Relaxed structures: Ba2AuO2F

In Ba2AuO2F, a fraction x of the Au atoms was replaced by Ag. Every composition used one cell of 12 atoms with 2 of these sites, and the atoms and the lattice relaxed.

Ba4AgAuO4F2 (C2/m), relaxed in PBEsol:
{"group": "C2/m", "cell": {"a": 17.608, "b": 4.179, "c": 7.231, "beta": 97.78}, "sites": [["Ag", "2a", 0, 0, 0], ["Au", "2d", 0, 0.5, 0.5], ["Ba", "4i", 0.1532, 0, 0.3842], ["Ba", "4i", 0.1552, 0.5, 0.8863], ["F", "4i", 0.2496, 0.5, 0.2536], ["O", "4i", 0.114, 0.5, 0.5399], ["O", "4i", 0.115, 0, 0.0378]]}

Ba4AgAuO4F2 (C2/m), relaxed in r2SCAN:
{"group": "C2/m", "cell": {"a": 17.562, "b": 4.233, "c": 7.323, "beta": 97.89}, "sites": [["Ag", "2a", 0, 0, 0], ["Au", "2d", 0, 0.5, 0.5], ["Ba", "4i", 0.1539, 0, 0.3847], ["Ba", "4i", 0.1563, 0.5, 0.8866], ["F", "4i", 0.2496, 0.5, 0.2547], ["O", "4i", 0.1151, 0.5, 0.5404], ["O", "4i", 0.1165, 0, 0.0382]]}

Ba2AgO2F (R-3m), relaxed in HSE06:
{"group": "R-3m", "cell": {"a": 4.155, "c": 27.498}, "sites": [["Ag", "3a", 0, 0, 0], ["Ba", "6c", 0, 0, 0.231], ["F", "3b", 0, 0, 0.5], ["O", "6c", 0, 0, 0.0739]]}

Ba2AgO2F (R-3m), relaxed in PBEsol:
{"group": "R-3m", "cell": {"a": 4.139, "c": 26.707}, "sites": [["Ag", "3a", 0, 0, 0], ["Ba", "6c", 0, 0, 0.2302], ["F", "3b", 0, 0, 0.5], ["O", "6c", 0, 0, 0.0751]]}
